Relaxed structures: C2/c YNbO4(010) on P2/c LuTaO4(010)

1 cell of YNbO4(010) on 1 of LuTaO4(010), with [001] along [100]; the film is strained by −0.2% and −2.9% in the plane and +1.2% along its normal. The learned potential PET-MAD placed the film on the substrate, for up to three pairs of terminations. DFT then relaxed up to 6 Å on each side of the interface, with the rest of the substrate held and the rest of the film rigid, and the same atoms of each slab alone.

The interface (8 Lu, 8 Nb, 64 O, 8 Ta and 8 Y atoms), relaxed in r2SCAN+rVV10:
96
Lattice="5.0207 0 0 0.5282 5.1611 0 0 0 56" pbc="T T F"
O 3.636 0.193 6.582
O 1.648 2.394 6.582
Lu 5.413 3.873 7.544
Ta 2.639 1.291 7.669
O 1.308 0.048 8.431
O 3.975 2.532 8.433
O 1.597 2.609 9.246
O 4.214 5.131 9.247
Ta 2.906 3.87 9.937
Lu 0.132 1.291 10.297
O 4.074 3.035 11.118
O 1.737 4.706 11.116
O 3.833 0.47 12.005
O 1.452 2.11 12.005
Lu 0.396 3.871 12.816
Ta 2.642 1.29 13.194
O 3.954 2.581 13.905
O 1.859 5.16 13.905
O 3.689 0.001 14.622
O 1.595 2.58 14.622
Ta 2.906 3.871 15.333
Lu 0.132 1.29 15.711
O 4.097 3.051 16.522
O 1.716 4.691 16.522
O 3.833 0.47 17.378
O 1.452 2.11 17.378
Lu 0.396 3.871 18.189
Ta 2.642 1.29 18.567
O 3.954 2.581 19.279
O 1.859 5.16 19.279
O 3.689 0.001 19.995
O 1.595 2.58 19.995
Ta 2.906 3.871 20.706
Lu 0.132 1.29 21.084
O 4.097 3.051 21.895
O 1.716 4.691 21.895
O 3.831 0.468 22.743
O 1.455 2.114 22.743
Lu 0.398 3.872 23.564
Ta 2.644 1.292 23.924
O 1.327 0.023 24.648
O 3.961 2.562 24.649
O 1.589 2.605 25.351
O 4.228 5.143 25.352
Ta 2.909 3.874 26.077
Lu 0.134 1.293 26.422
O 4.079 3.032 27.259
O 1.74 4.717 27.259
O 3.825 0.494 28.11
O 1.467 2.094 28.109
Y 0.4 3.875 29
Nb 2.646 1.295 29.292
O 1.443 0.022 30.094
O 3.85 2.567 30.094
O 3.95 0.02 30.784
O 1.342 2.569 30.783
Nb 0.136 1.294 31.581
Y 2.91 3.875 31.869
O 1.297 0.479 32.766
O 3.996 2.111 32.766
O 1.562 3.059 33.636
O 4.258 4.692 33.636
Y 2.647 1.295 34.536
Nb 0.4 3.875 34.817
O 4.218 2.602 35.618
O 1.604 5.149 35.617
O 1.707 2.602 36.316
O 4.114 5.149 36.316
Nb 2.911 3.875 37.116
Y 0.136 1.294 37.398
O 4.073 3.059 38.297
O 1.749 4.692 38.297
O 3.809 0.478 39.166
O 1.484 2.111 39.166
Y 0.4 3.875 40.065
Nb 2.647 1.295 40.346
O 1.443 0.021 41.147
O 3.85 2.569 41.147
O 3.954 0.021 41.845
O 1.34 2.569 41.845
Nb 0.137 1.295 42.645
Y 2.911 3.875 42.927
O 1.298 0.478 43.827
O 3.995 2.111 43.827
O 1.573 3.054 44.721
O 4.248 4.697 44.719
Y 2.647 1.295 45.604
Nb 0.399 3.876 45.881
O 1.084 0.001 46.645
O 4.212 2.588 46.643
O 1.659 2.635 47.455
O 4.166 5.115 47.45
Nb 2.91 3.878 48.265
Y 0.136 1.296 48.36
O 3.889 2.807 49.366
O 1.938 4.956 49.367

The strained slab of C2/c YNbO4(010) alone (8 Nb, 32 O and 8 Y atoms), relaxed in r2SCAN+rVV10:
48
Lattice="5.0207 0 0 0.5282 5.1611 0 0 0 34.56" pbc="T T F"
O 3.63 0.232 6.653
O 1.681 2.373 6.652
Y 0.408 3.882 7.641
Nb 2.654 1.302 7.755
O 1.387 0.062 8.562
O 3.923 2.54 8.563
O 3.944 0.012 9.368
O 1.364 2.588 9.367
Nb 0.144 1.3 10.123
Y 2.918 3.88 10.406
O 1.31 0.475 11.294
O 3.998 2.124 11.294
O 1.569 3.063 12.185
O 4.265 4.696 12.185
Y 2.653 1.299 13.084
Nb 0.407 3.88 13.366
O 4.224 2.606 14.166
O 1.611 5.154 14.166
O 1.714 2.606 14.865
O 4.121 5.154 14.864
Nb 2.918 3.88 15.664
Y 0.143 1.299 15.946
O 4.08 3.063 16.846
O 1.756 4.696 16.846
O 3.816 0.482 17.714
O 1.491 2.116 17.714
Y 0.407 3.88 18.614
Nb 2.653 1.299 18.895
O 1.45 0.025 19.695
O 3.857 2.573 19.695
O 3.96 0.025 20.394
O 1.347 2.573 20.393
Nb 0.143 1.299 21.194
Y 2.918 3.879 21.475
O 1.305 0.482 22.375
O 4.002 2.116 22.375
O 1.58 3.058 23.269
O 4.255 4.702 23.267
Y 2.654 1.3 24.152
Nb 0.406 3.881 24.429
O 1.091 0.005 25.193
O 4.219 2.592 25.192
O 1.666 2.64 26.003
O 4.173 5.12 25.999
Nb 2.917 3.882 26.813
Y 0.142 1.3 26.908
O 3.896 2.811 27.915
O 1.945 4.96 27.916
